Relaxed structures: Ru(0001) on LaAlO3(10−14) (rhombohedral perovskite structure)

The metal film is strained to fit the substrate, and the learned potential PET-MAD placed it. DFT then relaxed the substrate's upper half and the film's two nearest planes, with the rest of the film rigid.

The substrate's slab alone (24 Al, 24 La and 72 O atoms), relaxed in r2SCAN+rVV10:
120
Lattice="-9.2664 0 0 0.0111 -13.1086 0 0 0 29.5579" pbc="T T F"
O -5.181 -12.281 5.5
O -0.94 -11.727 5.5
O -8.274 -7.912 5.5
O -4.033 -7.357 5.5
O -2.1 -3.542 5.5
O -7.125 -2.988 5.5
La -3.074 -12.022 6.442
La 0.005 -9.826 6.442
La -6.166 -7.653 6.442
La -3.088 -5.456 6.442
La -9.259 -3.283 6.442
La -6.18 -1.087 6.442
O -7.683 -12.048 6.476
O -4.646 -9.794 6.476
O -1.509 -7.679 6.476
O -7.738 -5.425 6.476
O -4.602 -3.309 6.476
O -1.564 -1.055 6.476
Al -0.106 -12.923 6.59
Al -6.032 -11.097 6.59
Al -3.198 -8.553 6.59
Al -9.124 -6.727 6.59
Al -6.291 -4.184 6.59
Al -2.95 -2.357 6.59
O -2.282 -9.931 7.612
O -7.026 -9.774 7.612
O -5.375 -5.561 7.612
O -0.852 -5.405 7.612
O -8.467 -1.192 7.612
O -3.945 -1.035 7.612
O -0.627 -12.089 8.087
O -5.419 -11.865 8.087
O -3.719 -7.72 8.087
O -8.512 -7.495 8.087
O -6.812 -3.35 8.087
O -2.338 -3.126 8.087
Al -4.604 -13.104 9.183
O -3.004 -12.094 9.175
La -7.697 -12.007 9.212
Al -1.524 -10.909 9.183
La -4.611 -9.821 9.212
O -0.041 -9.735 9.175
Al -7.697 -8.734 9.183
O -6.096 -7.725 9.175
La -1.523 -7.638 9.212
Al -4.617 -6.54 9.183
La -7.704 -5.452 9.212
O -3.133 -5.365 9.175
Al -1.523 -4.365 9.183
O -9.189 -3.355 9.175
La -4.616 -3.268 9.212
Al -7.709 -2.17 9.183
La -1.53 -1.082 9.212
O -6.226 -0.996 9.175
O -6.965 -9.94 10.459
O -2.418 -9.818 10.459
O -0.791 -5.57 10.459
O -5.511 -5.448 10.459
O -3.884 -1.201 10.459
O -8.604 -1.079 10.459
O -5.246 -12.002 10.608
O -0.699 -11.88 10.608
O -8.339 -7.633 10.608
O -3.792 -7.511 10.608
O -2.165 -3.263 10.608
O -6.884 -3.141 10.608
Al -9.235 -13.087 11.883
O -7.625 -12.086 11.891
La -3.054 -12.001 11.854
Al -6.141 -10.912 11.883
La -9.235 -9.814 11.854
O -4.662 -9.727 11.891
Al -3.061 -8.717 11.883
O -1.451 -7.716 11.891
La -6.147 -7.631 11.854
Al -9.233 -6.542 11.883
O -7.754 -5.357 11.891
La -3.061 -5.445 11.854
Al -6.153 -4.348 11.883
La -9.239 -3.262 11.854
O -4.544 -3.347 11.891
Al -3.059 -2.173 11.883
La -6.154 -1.075 11.854
O -1.58 -0.988 11.891
O -2.246 -9.957 12.978
O -7.038 -9.731 12.978
O -5.339 -5.587 12.978
O -0.865 -5.362 12.978
O -8.431 -1.217 12.978
O -3.957 -0.992 12.978
O -0.639 -12.048 13.454
O -5.384 -11.89 13.454
O -3.732 -7.678 13.454
O -8.476 -7.521 13.454
O -6.824 -3.308 13.454
O -2.303 -3.151 13.454
Al -1.635 -10.726 14.474
Al -7.56 -8.899 14.474
Al -4.727 -6.356 14.474
Al -1.387 -4.53 14.474
Al -7.82 -1.987 14.474
Al -4.479 -0.16 14.474
La -7.671 -11.997 14.623
O -3.021 -12.027 14.588
O -9.249 -9.774 14.587
La -4.593 -9.8 14.624
O -6.113 -7.658 14.588
La -1.497 -7.628 14.623
La -7.685 -5.431 14.624
O -3.075 -5.404 14.587
O -9.206 -3.288 14.588
La -4.59 -3.258 14.623
La -1.511 -1.061 14.624
O -6.168 -1.034 14.587
O -6.726 -10.095 15.565
O -2.485 -9.542 15.565
O -0.552 -5.725 15.565
O -5.577 -5.172 15.565
O -3.645 -1.356 15.565
O -8.67 -0.802 15.565

The strained film alone (80 Ru atoms), relaxed in r2SCAN+rVV10:
80
Lattice="-9.2664 0 0 0.0111 -13.1086 0 0 0 29.5579" pbc="T T F"
Ru -6.774 -11.833 17.846
Ru -2.141 -11.833 17.846
Ru -9.092 -10.522 17.846
Ru -4.459 -10.522 17.846
Ru -6.777 -9.211 17.846
Ru -2.143 -9.211 17.846
Ru -9.094 -7.901 17.846
Ru -4.461 -7.901 17.846
Ru -6.779 -6.59 17.846
Ru -2.146 -6.59 17.846
Ru -9.097 -5.279 17.846
Ru -4.463 -5.279 17.846
Ru -6.781 -3.968 17.846
Ru -2.148 -3.968 17.846
Ru -9.099 -2.657 17.846
Ru -4.466 -2.657 17.846
Ru -6.783 -1.346 17.846
Ru -2.15 -1.346 17.846
Ru -9.101 -0.035 17.846
Ru -4.468 -0.035 17.846
Ru -8.308 -11.833 19.931
Ru -3.675 -11.833 19.931
Ru -5.992 -10.522 19.931
Ru -1.359 -10.522 19.931
Ru -8.31 -9.211 19.931
Ru -3.677 -9.211 19.931
Ru -5.995 -7.901 19.931
Ru -1.362 -7.901 19.931
Ru -8.312 -6.59 19.931
Ru -3.679 -6.59 19.931
Ru -5.997 -5.279 19.931
Ru -1.364 -5.279 19.931
Ru -8.315 -3.968 19.931
Ru -3.681 -3.968 19.931
Ru -5.999 -2.657 19.931
Ru -1.366 -2.657 19.931
Ru -8.317 -1.346 19.931
Ru -3.684 -1.346 19.931
Ru -6.001 -0.035 19.931
Ru -1.368 -0.035 19.931
Ru -6.778 -11.834 22.072
Ru -2.145 -11.834 22.072
Ru -9.095 -10.523 22.072
Ru -4.462 -10.523 22.072
Ru -6.78 -9.212 22.072
Ru -2.147 -9.212 22.072
Ru -9.098 -7.901 22.072
Ru -4.465 -7.901 22.072
Ru -6.782 -6.59 22.072
Ru -2.149 -6.59 22.072
Ru -9.1 -5.279 22.072
Ru -4.467 -5.279 22.072
Ru -6.784 -3.968 22.072
Ru -2.151 -3.968 22.072
Ru -9.102 -2.658 22.072
Ru -4.469 -2.658 22.072
Ru -6.787 -1.347 22.072
Ru -2.153 -1.347 22.072
Ru -9.104 -0.036 22.072
Ru -4.471 -0.036 22.072
Ru -8.322 -11.834 24.2
Ru -3.689 -11.834 24.2
Ru -6.007 -10.523 24.2
Ru -1.373 -10.523 24.2
Ru -8.324 -9.212 24.2
Ru -3.691 -9.212 24.2
Ru -6.009 -7.901 24.2
Ru -1.376 -7.901 24.2
Ru -8.327 -6.59 24.2
Ru -3.693 -6.59 24.2
Ru -6.011 -5.279 24.2
Ru -1.378 -5.279 24.2
Ru -8.329 -3.968 24.2
Ru -3.696 -3.968 24.2
Ru -6.013 -2.658 24.2
Ru -1.38 -2.658 24.2
Ru -8.331 -1.347 24.2
Ru -3.698 -1.347 24.2
Ru -6.016 -0.036 24.2
Ru -1.382 -0.036 24.2
